Relaxed structures: ZrCo2Ga

In ZrCo2Ga, every Ga atom was replaced by Al, Zn or In. Each began in the structure of ZrCo2Ga, and the atoms and the lattice relaxed within its symmetry.

ZrCo2Ga (Fm-3m), spin-polarized, relaxed in OFR2 (VASP):
{"group": "Fm-3m", "cell": {"a": 5.983}, "sites": [["Co", "8c", 0.25, 0.25, 0.25], ["Ga", "4b", 0, 0, 0.5], ["Zr", "4a", 0, 0, 0]]}

ZrCo2Al (Fm-3m), spin-polarized, relaxed in LDA (GPAW) (doubtful):
{"group": "Fm-3m", "cell": {"a": 5.931}, "sites": [["Al", "4b", 0, 0, 0.5], ["Co", "8c", 0.25, 0.25, 0.25], ["Zr", "4a", 0, 0, 0]]}

ZrCo2Al (Fm-3m), spin-polarized, relaxed in OFR2 (VASP):
{"group": "Fm-3m", "cell": {"a": 6.005}, "sites": [["Al", "4b", 0, 0, 0.5], ["Co", "8c", 0.25, 0.25, 0.25], ["Zr", "4a", 0, 0, 0]]}

ZrCo2Zn (Fm-3m), relaxed in PBEsol (VASP):
{"group": "Fm-3m", "cell": {"a": 5.945}, "sites": [["Co", "8c", 0.25, 0.25, 0.25], ["Zn", "4b", 0, 0, 0.5], ["Zr", "4a", 0, 0, 0]]}

ZrCo2Zn (Fm-3m), relaxed in LDA (GPAW):
{"group": "Fm-3m", "cell": {"a": 5.88}, "sites": [["Co", "8c", 0.25, 0.25, 0.25], ["Zn", "4b", 0, 0, 0.5], ["Zr", "4a", 0, 0, 0]]}

ZrCo2Zn (Fm-3m), relaxed in OFR2 (VASP):
{"group": "Fm-3m", "cell": {"a": 5.952}, "sites": [["Co", "8c", 0.25, 0.25, 0.25], ["Zn", "4b", 0, 0, 0.5], ["Zr", "4a", 0, 0, 0]]}

ZrCo2In (Fm-3m), spin-polarized, relaxed in PBEsol (VASP):
{"group": "Fm-3m", "cell": {"a": 6.186}, "sites": [["Co", "8c", 0.25, 0.25, 0.25], ["In", "4b", 0, 0, 0.5], ["Zr", "4a", 0, 0, 0]]}

ZrCo2In (Fm-3m), spin-polarized, relaxed in LDA (GPAW):
{"group": "Fm-3m", "cell": {"a": 6.113}, "sites": [["Co", "8c", 0.25, 0.25, 0.25], ["In", "4b", 0, 0, 0.5], ["Zr", "4a", 0, 0, 0]]}

ZrCo2In (Fm-3m), spin-polarized, relaxed in r2SCAN (VASP):
{"group": "Fm-3m", "cell": {"a": 6.256}, "sites": [["Co", "8c", 0.25, 0.25, 0.25], ["In", "4b", 0, 0, 0.5], ["Zr", "4a", 0, 0, 0]]}

ZrCo2In (Fm-3m), spin-polarized, relaxed in OFR2 (VASP):
{"group": "Fm-3m", "cell": {"a": 6.2}, "sites": [["Co", "8c", 0.25, 0.25, 0.25], ["In", "4b", 0, 0, 0.5], ["Zr", "4a", 0, 0, 0]]}

ZrCo2Al (Fm-3m), held on the lattice of ZrCo2Ga, spin-polarized, relaxed in PBEsol (VASP):
{"group": "Fm-3m", "cell": {"a": 5.977}, "sites": [["Al", "4b", 0, 0, 0.5], ["Co", "8c", 0.25, 0.25, 0.25], ["Zr", "4a", 0, 0, 0]]}

ZrCo2Al (Fm-3m), held on the lattice of ZrCo2Ga, spin-polarized, relaxed in LDA (GPAW) (doubtful):
{"group": "Fm-3m", "cell": {"a": 5.917}, "sites": [["Al", "4b", 0, 0, 0.5], ["Co", "8c", 0.25, 0.25, 0.25], ["Zr", "4a", 0, 0, 0]]}

ZrCo2Al (Fm-3m), held on the lattice of ZrCo2Ga, spin-polarized, relaxed in r2SCAN (VASP):
{"group": "Fm-3m", "cell": {"a": 6.026}, "sites": [["Al", "4b", 0, 0, 0.5], ["Co", "8c", 0.25, 0.25, 0.25], ["Zr", "4a", 0, 0, 0]]}

ZrCo2Al (Fm-3m), held on the lattice of ZrCo2Ga, spin-polarized, relaxed in OFR2 (VASP):
{"group": "Fm-3m", "cell": {"a": 5.983}, "sites": [["Al", "4b", 0, 0, 0.5], ["Co", "8c", 0.25, 0.25, 0.25], ["Zr", "4a", 0, 0, 0]]}
